Relaxed structures from a DFT study of these cases:
- tricarbonyl(cycloheptatriene)molybdenum adsorbed on a full inhibitor layer of butanal (bound by butanal → C4H7O* + ½ H2; 5.6 per nm²) on bare TiN(100)
- the reaction [C4H7O]* + Mo(cht)(CO)3 → [C4H7O]Mo(cht)(CO)2* + CO (Mo(cht)(CO)3 = tricarbonyl(cycloheptatriene)molybdenum) at a full inhibitor layer of butanal (bound by butanal → C4H7O* + ½ H2; 5.6 per nm²) on bare TiN(100)
- the reaction Mo(cht)(CO)3 → C10H7MoO3* + H* (by C-H scission, on the surface's metal atoms; Mo(cht)(CO)3 = tricarbonyl(cycloheptatriene)molybdenum) at a full inhibitor layer of butanal (bound by butanal → C4H7O* + ½ H2; 5.6 per nm²) on bare TiN(100)
- tricarbonyl(cycloheptatriene)molybdenum adsorbed on a full inhibitor layer of butanal (bound by butanal → C4H7O* + ½ H2; 5.6 per nm²), less one molecule per cell, on bare TiN(100)
- the reaction [C4H7O]* + Mo(cht)(CO)3 → [C4H7O]Mo(cht)(CO)2* + CO (Mo(cht)(CO)3 = tricarbonyl(cycloheptatriene)molybdenum) at a full inhibitor layer of butanal (bound by butanal → C4H7O* + ½ H2; 5.6 per nm²), less one molecule per cell, on bare TiN(100)

They can include metastable forms and reference structures, such as a clean host or a free molecule. Learned potentials proposed many of the starting structures, and made any amorphous part.

A slab (C46H71MoN80O12Ti80), relaxed in r2SCAN+rVV10 with the first 80 atoms held:
290
Lattice="13.3585 0 0 0 13.3585 0 0 0 30" pbc="T T F"
N 0 0 6
N 6.679 0 6
Ti 4.676 0.668 6
Ti 11.355 0.668 6
N 2.672 1.336 6
N 9.351 1.336 6
Ti 0.668 2.004 6
Ti 7.347 2.004 6
N 5.343 2.672 6
N 12.023 2.672 6
Ti 3.34 3.34 6
Ti 10.019 3.34 6
N 1.336 4.008 6
N 8.015 4.008 6
Ti 6.011 4.676 6
Ti 12.691 4.676 6
N 4.008 5.343 6
N 10.687 5.343 6
Ti 2.004 6.011 6
Ti 8.683 6.011 6
N 0 6.679 6
N 6.679 6.679 6
Ti 4.676 7.347 6
Ti 11.355 7.347 6
N 2.672 8.015 6
N 9.351 8.015 6
Ti 0.668 8.683 6
Ti 7.347 8.683 6
N 5.343 9.351 6
N 12.023 9.351 6
Ti 3.34 10.019 6
Ti 10.019 10.019 6
N 1.336 10.687 6
N 8.015 10.687 6
Ti 6.011 11.355 6
Ti 12.691 11.355 6
N 4.008 12.023 6
N 10.687 12.023 6
Ti 2.004 12.691 6
Ti 8.683 12.691 6
Ti 0 0 8.112
Ti 6.679 0 8.112
N 4.676 0.668 8.112
N 11.355 0.668 8.112
Ti 2.672 1.336 8.112
Ti 9.351 1.336 8.112
N 0.668 2.004 8.112
N 7.347 2.004 8.112
Ti 5.343 2.672 8.112
Ti 12.023 2.672 8.112
N 3.34 3.34 8.112
N 10.019 3.34 8.112
Ti 1.336 4.008 8.112
Ti 8.015 4.008 8.112
N 6.011 4.676 8.112
N 12.691 4.676 8.112
Ti 4.008 5.343 8.112
Ti 10.687 5.343 8.112
N 2.004 6.011 8.112
N 8.683 6.011 8.112
Ti 0 6.679 8.112
Ti 6.679 6.679 8.112
N 4.676 7.347 8.112
N 11.355 7.347 8.112
Ti 2.672 8.015 8.112
Ti 9.351 8.015 8.112
N 0.668 8.683 8.112
N 7.347 8.683 8.112
Ti 5.343 9.351 8.112
Ti 12.023 9.351 8.112
N 3.34 10.019 8.112
N 10.019 10.019 8.112
Ti 1.336 10.687 8.112
Ti 8.015 10.687 8.112
N 6.011 11.355 8.112
N 12.691 11.355 8.112
Ti 4.008 12.023 8.112
Ti 10.687 12.023 8.112
N 2.004 12.691 8.112
N 8.683 12.691 8.112
Ti 4.674 0.646 10.216
Ti 11.36 0.678 10.23
N 2.673 1.335 10.222
Ti 0.655 1.971 10.207
Ti 7.355 2.025 10.216
N 5.344 2.666 10.241
N 12.022 2.676 10.234
Ti 3.359 3.355 10.194
Ti 10.015 3.352 10.229
N 1.329 4.007 10.233
Ti 6.012 4.677 10.238
Ti 12.66 4.69 10.221
Ti 2.032 6.026 10.231
Ti 8.708 6.004 10.234
N 0.003 6.678 10.24
Ti 4.672 7.343 10.233
Ti 11.343 7.355 10.236
Ti 0.652 8.68 10.231
Ti 7.349 8.706 10.236
Ti 3.367 10.019 10.23
Ti 10.026 9.999 10.225
N 1.338 10.679 10.236
Ti 6.004 11.334 10.219
Ti 12.684 11.362 10.226
N 10.683 12.021 10.241
Ti 2.003 12.68 10.214
Ti 8.679 12.673 10.224
N 6.681 13.356 10.234
N 9.352 1.336 10.258
N 8.014 4.012 10.265
N 4.015 5.345 10.261
N 10.689 5.348 10.27
N 6.689 6.683 10.27
N 2.671 8.023 10.254
N 9.345 8.014 10.272
N 5.347 9.342 10.275
N 12.024 9.352 10.268
N 8.017 10.689 10.27
N 4.009 12.021 10.261
N 13.357 13.351 10.264
Ti 6.673 0.005 12.208
Ti 2.668 1.327 12.198
Ti 12.058 2.667 12.247
Ti 1.349 4.007 12.207
Ti 0.02 6.672 12.244
Ti 1.325 10.692 12.214
Ti 10.693 12.037 12.227
N 4.676 0.676 12.323
N 11.343 0.67 12.341
Ti 9.343 1.338 12.32
N 0.685 2.007 12.301
N 7.322 1.981 12.289
Ti 5.32 2.67 12.289
N 3.312 3.315 12.252
N 10.045 3.338 12.299
N 6.029 4.672 12.337
N 12.717 4.668 12.338
N 8.679 5.992 12.288
Ti 6.671 6.667 12.306
N 4.679 7.314 12.307
N 11.364 7.349 12.324
Ti 2.683 7.999 12.329
N 0.681 8.687 12.342
N 7.322 8.699 12.29
N 3.323 10.039 12.282
N 10.029 10.036 12.309
N 6.003 11.367 12.323
N 12.696 11.37 12.331
N 2.003 12.689 12.305
N 8.685 12.71 12.326
Ti 8.006 3.996 12.427
Ti 3.991 5.325 12.439
N 2.004 6 12.359
Ti 13.352 0.008 12.505
Ti 9.364 8.029 12.461
Ti 5.351 9.356 12.467
Ti 8.012 10.707 12.538
Ti 4.005 12.043 12.527
Ti 10.695 5.334 12.557
Ti 12.036 9.345 12.551
O 8.142 3.66 14.341
O 4.029 4.911 14.34
O 9.064 8.031 14.301
O 0.059 0.215 14.38
O 10.689 5.413 14.385
O 4.997 9.193 14.355
O 12.017 9.429 14.388
O 7.944 10.813 14.376
O 3.88 12.136 14.387
H 11.808 2.267 14.519
H 0.108 7.123 14.467
H 7.812 1.041 14.679
C 8.99 2.778 14.814
C 4.801 3.929 14.782
H 7.805 5.743 14.792
H 3.537 6.947 14.793
C 3.76 9.057 14.776
C 8.803 1.429 14.898
H 3.371 2.379 14.862
C 3.038 7.905 14.897
H 1.921 12.461 14.931
C 4.421 2.646 15.001
H 5.837 4.197 15.002
C 7.956 7.833 14.99
H 1.269 5.884 15.064
H 3.269 9.99 15.06
H 10.465 10.581 15.085
C 0.154 1.263 15.186
C 12.697 2.332 15.16
H 9.934 3.202 15.174
C 7.324 6.648 15.15
C 0.753 6.816 15.307
H 11.262 7.148 15.319
C 11.442 10.162 15.348
H 6.383 11.822 15.252
C 2.925 12.258 15.316
H 5.217 0.693 15.401
H 12.734 4.426 15.446
C 10.756 6.196 15.469
H 7.556 8.722 15.477
H 1.243 8.901 15.537
C 7.292 11.245 15.452
H 9.57 12.894 15.52
H 10.714 0.854 15.721
H 6.314 2.04 15.746
C 1.734 7.929 15.653
C 9.658 0.587 15.805
C 5.273 1.711 15.804
H 5.314 6.164 15.776
H 0.976 1.209 15.904
C 12.769 3.52 16.059
H 0.059 6.632 16.128
C 6.261 6.505 16.2
H 1.556 3.574 16.408
C 10.213 5.879 16.648
H 6.059 7.488 16.638
C 11.985 10.36 16.554
C 3.134 12.114 16.631
H 11.855 3.578 16.664
H 9.671 4.942 16.747
H 1.954 7.839 16.724
C 7.679 10.962 16.703
H 7.043 4.579 16.842
H 12.93 9.877 16.79
H 8.559 10.338 16.844
C 0.62 3.571 16.977
H 4.142 11.9 16.98
H 1.082 12.339 17.135
H 10.44 11.652 17.186
H 8.132 0.541 17.349
C 9.194 0.777 17.253
C 4.831 1.707 17.271
C 6.714 5.523 17.286
H 2.872 5.808 17.254
H 3.776 1.435 17.358
H 9.332 1.819 17.554
H 0.589 4.479 17.584
H 10.95 7.618 17.606
C 11.347 11.208 17.601
C 2.037 12.162 17.643
H 6.218 12.187 17.638
H 0.644 2.717 17.66
H 4.967 2.702 17.702
C 10.28 6.785 17.83
H 1.774 10.012 17.814
H 12.014 12.046 17.849
H 9.747 0.144 17.95
H 5.412 0.993 17.86
H 7.555 5.927 17.852
H 3.919 7.849 17.871
H 5.415 9.837 17.869
C 6.921 11.393 17.912
H 5.905 5.302 17.983
H 9.291 7.232 18.012
C 3.362 5.81 18.223
H 2.189 13.004 18.333
O 13.276 7.866 18.428
C 1.956 10.871 18.463
H 2.671 3.861 18.568
C 3.913 7.071 18.626
C 6.159 10.236 18.563
H 7.607 11.827 18.649
H 10.273 9.669 18.694
H 6.838 9.421 18.827
H 11.713 5.6 18.949
C 11.007 10.454 18.888
C 3.262 4.665 18.988
C 0.762 7.329 19.011
H 2.892 10.69 18.998
C 10.735 6.063 19.097
H 1.151 10.912 19.201
H 11.892 9.975 19.312
H 10.033 5.27 19.369
H 5.649 10.565 19.473
H 10.595 11.132 19.639
H 5.194 4.22 19.851
H 10.814 6.75 19.942
C 4.341 7.453 19.906
H 4.623 8.493 20.016
Mo 2.181 6.556 20.114
C 4.145 4.318 20.162
H 3.839 3.346 20.548
C 0.888 5.225 20.822
C 4.303 6.683 21.117
O 0.177 4.405 21.206
C 4.001 5.344 21.257
C 1.544 7.92 21.39
H 4.405 7.265 22.027
O 1.142 8.746 22.087
H 3.874 4.979 22.269

A slab (C36H63N80O9Ti80), relaxed in r2SCAN+rVV10 with the first 80 atoms held:
268
Lattice="13.3585 0 0 0 13.3585 0 0 0 27.5" pbc="T T F"
N 0 0 6
N 6.679 0 6
Ti 4.676 0.668 6
Ti 11.355 0.668 6
N 2.672 1.336 6
N 9.351 1.336 6
Ti 0.668 2.004 6
Ti 7.347 2.004 6
N 5.343 2.672 6
N 12.023 2.672 6
Ti 3.34 3.34 6
Ti 10.019 3.34 6
N 1.336 4.008 6
N 8.015 4.008 6
Ti 6.011 4.676 6
Ti 12.691 4.676 6
N 4.008 5.343 6
N 10.687 5.343 6
Ti 2.004 6.011 6
Ti 8.683 6.011 6
N 0 6.679 6
N 6.679 6.679 6
Ti 4.676 7.347 6
Ti 11.355 7.347 6
N 2.672 8.015 6
N 9.351 8.015 6
Ti 0.668 8.683 6
Ti 7.347 8.683 6
N 5.343 9.351 6
N 12.023 9.351 6
Ti 3.34 10.019 6
Ti 10.019 10.019 6
N 1.336 10.687 6
N 8.015 10.687 6
Ti 6.011 11.355 6
Ti 12.691 11.355 6
N 4.008 12.023 6
N 10.687 12.023 6
Ti 2.004 12.691 6
Ti 8.683 12.691 6
Ti 0 0 8.112
Ti 6.679 0 8.112
N 4.676 0.668 8.112
N 11.355 0.668 8.112
Ti 2.672 1.336 8.112
Ti 9.351 1.336 8.112
N 0.668 2.004 8.112
N 7.347 2.004 8.112
Ti 5.343 2.672 8.112
Ti 12.023 2.672 8.112
N 3.34 3.34 8.112
N 10.019 3.34 8.112
Ti 1.336 4.008 8.112
Ti 8.015 4.008 8.112
N 6.011 4.676 8.112
N 12.691 4.676 8.112
Ti 4.008 5.343 8.112
Ti 10.687 5.343 8.112
N 2.004 6.011 8.112
N 8.683 6.011 8.112
Ti 0 6.679 8.112
Ti 6.679 6.679 8.112
N 4.676 7.347 8.112
N 11.355 7.347 8.112
Ti 2.672 8.015 8.112
Ti 9.351 8.015 8.112
N 0.668 8.683 8.112
N 7.347 8.683 8.112
Ti 5.343 9.351 8.112
Ti 12.023 9.351 8.112
N 3.34 10.019 8.112
N 10.019 10.019 8.112
Ti 1.336 10.687 8.112
Ti 8.015 10.687 8.112
N 6.011 11.355 8.112
N 12.691 11.355 8.112
Ti 4.008 12.023 8.112
Ti 10.687 12.023 8.112
N 2.004 12.691 8.112
N 8.683 12.691 8.112
Ti 4.674 0.647 10.216
Ti 11.36 0.677 10.228
N 2.673 1.335 10.221
Ti 0.656 1.971 10.207
Ti 7.354 2.026 10.217
N 5.344 2.666 10.241
N 12.021 2.676 10.234
Ti 3.36 3.356 10.194
Ti 10.014 3.353 10.227
N 1.33 4.006 10.234
Ti 6.013 4.675 10.238
Ti 12.661 4.69 10.221
Ti 2.032 6.025 10.233
Ti 8.707 6.003 10.234
N 0.003 6.678 10.243
Ti 4.672 7.344 10.233
Ti 11.343 7.354 10.236
Ti 0.652 8.68 10.231
Ti 7.35 8.706 10.236
Ti 3.368 10.019 10.228
Ti 10.025 9.999 10.225
N 1.338 10.679 10.236
Ti 6.004 11.334 10.217
Ti 12.684 11.363 10.225
N 10.683 12.021 10.24
Ti 2.003 12.68 10.214
Ti 8.679 12.673 10.223
N 6.681 13.357 10.234
N 9.352 1.336 10.257
N 8.013 4.012 10.267
N 4.015 5.345 10.261
N 10.689 5.348 10.27
N 6.689 6.683 10.271
N 2.671 8.023 10.257
N 9.345 8.013 10.273
N 5.347 9.342 10.273
N 12.023 9.352 10.269
N 8.018 10.689 10.27
N 4.009 12.021 10.26
N 13.357 13.351 10.264
Ti 6.673 0.006 12.207
Ti 2.668 1.326 12.197
Ti 12.057 2.667 12.244
Ti 1.348 4.006 12.208
Ti 0.019 6.673 12.247
Ti 1.326 10.692 12.214
Ti 10.693 12.038 12.225
N 4.676 0.675 12.322
N 11.342 0.672 12.339
Ti 9.345 1.338 12.319
N 0.684 2.007 12.299
N 7.323 1.982 12.291
Ti 5.323 2.669 12.292
N 3.311 3.313 12.251
N 10.046 3.336 12.298
N 6.031 4.672 12.336
N 12.717 4.667 12.337
N 8.678 5.99 12.289
Ti 6.672 6.667 12.308
N 4.68 7.316 12.308
N 11.364 7.347 12.329
Ti 2.682 8.003 12.33
N 0.681 8.688 12.34
N 7.324 8.701 12.289
N 3.322 10.037 12.283
N 10.029 10.036 12.312
N 6.004 11.369 12.322
N 12.696 11.371 12.33
N 2.002 12.689 12.301
N 8.686 12.711 12.323
Ti 8.006 3.996 12.437
Ti 3.99 5.324 12.435
N 2.004 6.001 12.362
Ti 13.35 0.009 12.507
Ti 9.366 8.026 12.462
Ti 12.036 9.348 12.541
Ti 5.35 9.358 12.464
Ti 8.014 10.709 12.536
Ti 4.006 12.041 12.522
Ti 10.694 5.328 12.55
O 8.156 3.653 14.347
O 4.04 4.909 14.332
O 9.061 7.994 14.301
O 5.008 9.222 14.345
O 0.046 0.222 14.376
O 10.697 5.385 14.387
O 12.028 9.429 14.385
O 7.954 10.822 14.374
O 3.869 12.134 14.385
H 0.196 7.289 14.514
H 11.868 2.323 14.612
H 7.832 1.03 14.666
H 3.573 6.962 14.735
H 3.422 2.358 14.813
C 9.001 2.771 14.823
C 4.821 3.937 14.777
C 3.8 9.066 14.834
H 1.875 12.345 14.848
C 8.821 1.42 14.894
H 7.782 5.722 14.916
C 7.92 7.828 14.946
C 3.082 7.91 14.924
C 4.464 2.641 14.968
H 5.846 4.224 15.029
H 1.233 5.922 15.06
H 10.44 10.498 15.129
C 0.22 1.266 15.178
C 12.788 2.352 15.208
H 9.941 3.196 15.196
C 7.29 6.654 15.178
H 11.261 7.168 15.223
H 3.341 9.981 15.215
H 6.378 11.827 15.233
C 0.781 6.873 15.349
H 7.477 8.747 15.328
C 2.878 12.255 15.273
H 5.266 0.698 15.396
C 10.811 6.2 15.44
C 11.447 10.134 15.358
C 7.274 11.232 15.443
H 12.85 4.442 15.494
H 9.614 12.882 15.486
H 10.724 0.863 15.743
H 6.353 2.053 15.738
H 5.255 6.193 15.729
C 9.672 0.571 15.798
H 1.089 1.19 15.835
C 5.314 1.721 15.789
C 1.845 7.872 15.782
H 1.408 8.875 15.849
C 12.962 3.537 16.099
H 0.059 6.686 16.144
H 1.778 3.599 16.19
C 6.159 6.618 16.165
H 5.903 7.643 16.448
C 12.022 10.371 16.543
C 3.042 12.252 16.602
C 10.393 5.902 16.674
H 13.009 9.956 16.736
C 7.609 10.903 16.697
H 12.123 3.59 16.806
H 2.151 7.602 16.802
H 8.473 10.258 16.85
C 0.917 3.588 16.865
H 9.909 4.946 16.863
H 4.045 12.16 17.012
H 0.958 12.373 16.989
H 6.831 4.792 17.141
C 9.171 0.712 17.24
H 8.116 0.435 17.308
H 3.805 1.449 17.332
C 4.857 1.73 17.251
H 10.417 11.548 17.252
C 6.538 5.812 17.41
H 11.015 7.777 17.431
H 1.03 2.733 17.536
H 0.964 4.493 17.474
H 9.266 1.751 17.566
C 11.381 11.185 17.615
H 6.131 12.113 17.624
C 1.895 12.329 17.556
H 4.975 2.73 17.676
H 5.243 9.789 17.683
C 10.564 6.854 17.809
H 11.991 12.077 17.812
H 9.731 0.083 17.933
H 5.441 1.03 17.854
H 7.387 6.268 17.925
C 6.799 11.286 17.889
H 1.773 10.201 17.985
H 5.702 5.749 18.111
H 1.951 13.256 18.143
H 9.581 7.136 18.213
C 5.975 10.112 18.428
C 1.86 11.147 18.526
H 12.42 6.042 18.592
H 6.617 9.258 18.653
H 7.455 11.661 18.683
H 10.463 9.611 18.798
C 11.415 6.283 18.946
C 11.183 10.422 18.926
H 2.777 11.102 19.118
H 1.017 11.227 19.216
H 10.975 5.364 19.342
H 12.121 9.978 19.268
H 5.442 10.385 19.342
H 10.817 11.084 19.714
H 11.505 6.995 19.77

A slab (C46H71MoN80O12Ti80), relaxed in r2SCAN+rVV10 with the first 80 atoms held:
290
Lattice="13.3585 0 0 0 13.3585 0 0 0 30" pbc="T T F"
N 0 0 6
N 6.679 0 6
Ti 4.676 0.668 6
Ti 11.355 0.668 6
N 2.672 1.336 6
N 9.351 1.336 6
Ti 0.668 2.004 6
Ti 7.347 2.004 6
N 5.343 2.672 6
N 12.023 2.672 6
Ti 3.34 3.34 6
Ti 10.019 3.34 6
N 1.336 4.008 6
N 8.015 4.008 6
Ti 6.011 4.676 6
Ti 12.691 4.676 6
N 4.008 5.343 6
N 10.687 5.343 6
Ti 2.004 6.011 6
Ti 8.683 6.011 6
N 0 6.679 6
N 6.679 6.679 6
Ti 4.676 7.347 6
Ti 11.355 7.347 6
N 2.672 8.015 6
N 9.351 8.015 6
Ti 0.668 8.683 6
Ti 7.347 8.683 6
N 5.343 9.351 6
N 12.023 9.351 6
Ti 3.34 10.019 6
Ti 10.019 10.019 6
N 1.336 10.687 6
N 8.015 10.687 6
Ti 6.011 11.355 6
Ti 12.691 11.355 6
N 4.008 12.023 6
N 10.687 12.023 6
Ti 2.004 12.691 6
Ti 8.683 12.691 6
Ti 0 0 8.112
Ti 6.679 0 8.112
N 4.676 0.668 8.112
N 11.355 0.668 8.112
Ti 2.672 1.336 8.112
Ti 9.351 1.336 8.112
N 0.668 2.004 8.112
N 7.347 2.004 8.112
Ti 5.343 2.672 8.112
Ti 12.023 2.672 8.112
N 3.34 3.34 8.112
N 10.019 3.34 8.112
Ti 1.336 4.008 8.112
Ti 8.015 4.008 8.112
N 6.011 4.676 8.112
N 12.691 4.676 8.112
Ti 4.008 5.343 8.112
Ti 10.687 5.343 8.112
N 2.004 6.011 8.112
N 8.683 6.011 8.112
Ti 0 6.679 8.112
Ti 6.679 6.679 8.112
N 4.676 7.347 8.112
N 11.355 7.347 8.112
Ti 2.672 8.015 8.112
Ti 9.351 8.015 8.112
N 0.668 8.683 8.112
N 7.347 8.683 8.112
Ti 5.343 9.351 8.112
Ti 12.023 9.351 8.112
N 3.34 10.019 8.112
N 10.019 10.019 8.112
Ti 1.336 10.687 8.112
Ti 8.015 10.687 8.112
N 6.011 11.355 8.112
N 12.691 11.355 8.112
Ti 4.008 12.023 8.112
Ti 10.687 12.023 8.112
N 2.004 12.691 8.112
N 8.683 12.691 8.112
Ti 4.669 0.637 10.197
N 2.676 1.339 10.222
Ti 0.655 1.956 10.206
Ti 7.362 2.025 10.201
N 5.341 2.671 10.228
N 12.017 2.663 10.235
Ti 3.341 3.379 10.206
Ti 10.017 3.352 10.221
Ti 6.008 4.694 10.228
Ti 12.668 4.68 10.217
Ti 2.029 6.023 10.232
Ti 8.708 5.999 10.227
N 0.004 6.688 10.247
Ti 4.665 7.34 10.243
Ti 11.338 7.358 10.228
Ti 0.66 8.717 10.245
Ti 7.358 8.703 10.238
Ti 3.348 10.033 10.237
Ti 10.029 10.014 10.243
Ti 6.013 11.335 10.212
Ti 1.97 12.678 10.221
Ti 8.694 12.662 10.229
N 6.685 13.356 10.228
N 13.355 13.351 10.239
Ti 11.374 0.644 10.251
N 9.359 1.33 10.261
N 1.324 4.005 10.252
N 8.014 4.014 10.254
N 4.01 5.35 10.27
N 10.692 5.346 10.268
N 6.687 6.689 10.271
N 2.667 8.028 10.268
N 9.347 8.014 10.271
N 5.344 9.345 10.266
N 12.025 9.355 10.275
N 1.334 10.688 10.25
N 8.02 10.687 10.269
Ti 12.687 11.379 10.252
N 4.006 12.024 10.259
N 10.687 12.019 10.252
Ti 6.675 0 12.198
Ti 2.689 1.345 12.191
N 0.689 1.975 12.231
Ti 12.028 2.621 12.23
Ti 5.347 2.675 12.225
Ti 0.006 6.682 12.223
N 4.686 0.695 12.306
Ti 9.299 1.34 12.307
N 7.32 1.996 12.257
N 3.323 3.309 12.299
N 10.046 3.319 12.282
Ti 1.311 3.996 12.267
N 6.021 4.673 12.332
N 12.696 4.671 12.304
N 8.686 5.978 12.279
Ti 6.656 6.663 12.315
N 4.682 7.323 12.318
N 11.365 7.341 12.327
N 7.329 8.705 12.291
N 3.334 10.048 12.266
N 10.013 10.011 12.29
N 6.017 11.376 12.293
N 12.69 11.375 12.317
Ti 10.693 12.05 12.317
N 2.014 12.736 12.285
N 8.674 12.709 12.333
N 11.351 0.669 12.374
Ti 8.023 4.021 12.414
N 1.983 6.009 12.359
Ti 2.688 8.012 12.356
N 0.676 8.684 12.351
Ti 5.366 9.374 12.427
Ti 1.316 10.721 12.366
Ti 3.986 5.3 12.485
Ti 9.371 8.01 12.454
Ti 4.007 12.052 12.517
Ti 10.717 5.313 12.58
Ti 12.025 9.345 12.583
Ti 8.011 10.708 12.593
Ti 0.076 0.017 12.871
O 8.162 3.688 14.291
O 3.891 5.003 14.343
O 9.056 7.845 14.296
O 5.074 9.331 14.319
O 4.053 12.188 14.337
O 10.752 5.221 14.417
O 11.996 9.239 14.4
O 7.951 10.76 14.411
O 1.385 11.02 14.388
O 10.729 11.784 14.46
O 13.234 1.281 14.565
H 5.951 3.353 14.571
C 0.827 12.108 14.599
H 7.226 1.281 14.728
H 3.648 7.095 14.684
C 8.815 2.646 14.769
H 12.449 3.629 14.756
C 7.858 7.688 14.837
C 3.863 9.19 14.802
C 8.283 1.414 14.95
C 0.672 2.316 14.879
C 0.162 3.559 14.942
C 3.142 8.036 14.864
H 1.718 2.085 15.115
H 9.849 2.831 15.067
H 1.765 5.008 15.115
H 7.719 5.574 15.07
H 7.333 8.609 15.052
C 11.637 12.199 15.111
H 0.133 5.629 15.23
C 7.239 6.539 15.194
H 12.262 7.376 15.199
H 3.408 10.105 15.185
C 5.17 3.256 15.328
C 4.13 4.104 15.287
C 12.028 8.415 15.445
H 8.812 12.756 15.367
C 0.775 4.793 15.526
H 1.278 7.21 15.516
C 4.668 12.305 15.506
H 5.753 12.426 15.451
C 10.396 5.459 15.683
H 5.188 6.149 15.713
H 1.391 8.942 15.694
C 7.586 10.591 15.684
C 8.948 0.387 15.792
H 10.022 0.581 15.797
H 9.908 6.42 15.834
C 1.957 8.016 15.784
H 6.516 10.438 15.823
H 3.42 4.132 16.114
C 6.066 6.634 16.127
Mo 13.05 12.995 16.088
H 5.475 1.34 16.24
H 5.802 7.687 16.268
C 5.502 2.402 16.512
H 11.107 3.674 16.543
H 9.488 10.678 16.554
C 10.604 4.623 16.71
C 11.796 8.768 16.713
C 8.422 10.558 16.726
H 2.955 12.116 16.685
C 4.036 12.236 16.686
H 6.548 2.601 16.773
H 11.547 9.803 16.931
C 0.354 11.381 16.929
H 12.927 2.442 17.096
C 0.844 4.746 17.056
H 7.344 0.15 17.237
C 8.405 0.407 17.221
C 2.438 7.842 17.226
H 6.653 4.939 17.346
H 3.075 6.958 17.323
H 1.748 1.628 17.44
H 1.472 3.919 17.393
O 0.879 10.489 17.433
H 10.897 1.194 17.461
H 13.208 4.607 17.484
H 1.255 5.67 17.456
C 6.385 5.99 17.476
H 12.395 6.895 17.506
H 3.03 8.711 17.522
C 13.016 1.479 17.582
H 3.607 2.28 17.569
C 11.838 0.74 17.742
H 8.515 1.395 17.669
C 4.633 2.611 17.742
C 0.958 0.997 17.831
C 11.852 7.786 17.837
H 5.817 12.258 17.847
H 8.927 13.042 17.846
H 1.607 7.752 17.926
H 10.983 12.171 17.947
H 4.603 3.661 18.04
H 7.223 6.489 17.967
C 4.734 12.254 18.003
H 8.445 3.575 18.102
C 10.148 4.916 18.102
H 9.555 5.834 18.097
H 5.523 6.04 18.146
H 10.838 7.443 18.06
H 8.616 8.227 18.126
H 6.864 10.068 18.077
C 7.936 10.282 18.11
C 11.912 12.715 18.108
H 4.612 10.122 18.391
H 4.497 13.176 18.546
H 5.024 2.036 18.582
C 9.325 3.785 18.714
H 8.052 11.168 18.749
H 9.914 2.869 18.79
H 11.012 5.109 18.753
C 8.68 9.116 18.757
C 1.376 0.133 18.92
H 9.737 9.356 18.881
C 4.336 11.062 18.874
H 0.09 8.726 18.995
H 3.256 11.046 19.032
C 12.449 8.318 19.137
H 2.427 0.227 19.18
H 12.523 11.149 19.439
C 12.586 12.242 19.388
H 11.827 9.115 19.551
C 0.646 12.628 19.641
H 8.985 4.047 19.718
H 8.27 8.876 19.74
H 4.829 11.101 19.848
H 12.499 7.525 19.886
H 11.953 12.596 20.215
H 1.14 12.088 20.443
